Relaxed surfaces of ScTi4N5 (C2/m)

Miller indices refer to the conventional cell with roughly a = 10.0 Å, b = 3.0 Å, c = 7.4 Å, beta = 119.5°. A slab's termination, or an adsorbate's site, needn't be the most stable one. Unless it was free, the lattice is the bulk crystal's, which may come from another functional.

A (101) slab (25 N, 5 Sc and 20 Ti atoms), relaxed in r2SCAN:
50
Lattice="3.0236 0 0 0 15.1353 0 0 0 23.5568" pbc="T T F"
N 1.512 7.677 7.45
N 1.512 1.496 7.469
N 1.512 4.448 7.471
Sc 0 6.069 7.466
N 1.512 10.632 7.468
N 1.512 13.625 7.473
Ti 0 2.997 7.641
Ti 0 9.146 7.635
Ti 0 12.127 7.617
Ti 0 15.109 7.637
N 0 3.088 9.635
N 0 6.076 9.61
Ti 1.512 7.569 9.626
N 0 9.088 9.622
Ti 1.512 10.593 9.629
N 0 12.103 9.596
Ti 1.512 13.615 9.631
Sc 1.512 1.507 9.694
Ti 1.512 4.587 9.666
N 0 15.08 9.658
Ti 0 6.035 11.741
N 1.512 7.553 11.708
Ti 0 9.081 11.722
Ti 0 0.011 11.835
N 1.512 1.538 11.849
Ti 0 3.056 11.816
N 1.512 4.546 11.778
N 1.512 10.536 11.765
Sc 0 12.113 11.778
N 1.512 13.69 11.791
N 0 0.003 13.934
Ti 1.512 1.522 13.931
N 0 3.015 13.946
Ti 1.512 4.505 13.891
N 0 6.003 13.922
Sc 1.512 7.584 13.863
N 0 9.147 13.898
Ti 1.512 10.611 13.926
Ti 1.512 13.634 13.928
N 0 12.124 13.961
Ti 0 6.094 15.916
Ti 0 9.118 15.919
Ti 0 12.099 15.94
Ti 0 15.081 15.922
N 1.512 1.414 16.107
Sc 0 3.022 16.091
N 1.512 4.643 16.086
N 1.512 7.596 16.088
N 1.512 10.601 16.084
N 1.512 13.595 16.089

A (31-2) slab (25 N, 5 Sc and 20 Ti atoms), relaxed in r2SCAN:
50
Lattice="6.7649 0 0 -0.0028 6.7732 0 0 0 23.5438" pbc="T T F"
N 2.641 5.408 7.431
Sc 4.738 6.101 7.439
N 0.057 0.018 7.474
N 4.048 1.413 7.472
N 1.354 2.711 7.475
N 5.431 4.018 7.457
Ti 2 0.711 7.634
Ti 6.104 2.057 7.646
Ti 3.378 3.349 7.636
Ti 0.695 4.732 7.608
Ti 6.748 0.039 9.631
N 2.031 0.714 9.639
Ti 4.086 1.358 9.644
N 6.091 2.044 9.645
Ti 1.35 2.695 9.638
N 3.385 3.354 9.629
Ti 5.402 4.049 9.625
N 0.644 4.746 9.581
N 4.782 6.106 9.619
Sc 2.731 5.437 9.651
Ti 3.393 3.354 11.735
N 5.373 4.07 11.732
N 0.005 0.044 11.765
Ti 2.044 0.707 11.791
N 4.064 1.359 11.772
Ti 6.085 2.012 11.752
N 1.359 2.675 11.779
Sc 0.681 4.746 11.772
N 2.753 5.422 11.811
Ti 4.733 6.138 11.809
Ti 0.014 0.024 13.906
N 2.038 0.675 13.899
Ti 4.043 1.361 13.9
N 6.098 2.005 13.904
Ti 1.381 2.68 13.913
N 3.344 3.386 13.925
Sc 5.396 4.056 13.893
Ti 2.724 5.444 13.919
N 4.741 6.139 13.915
N 0.717 4.747 13.963
Ti 2.025 0.662 15.898
Ti 6.129 2.008 15.909
Ti 0.666 4.76 15.936
Ti 4.748 6.143 15.907
N 0.01 0.008 16.069
N 4.081 1.306 16.072
N 1.307 2.701 16.07
Sc 3.388 3.391 16.105
N 5.486 4.085 16.113
N 2.696 5.474 16.086
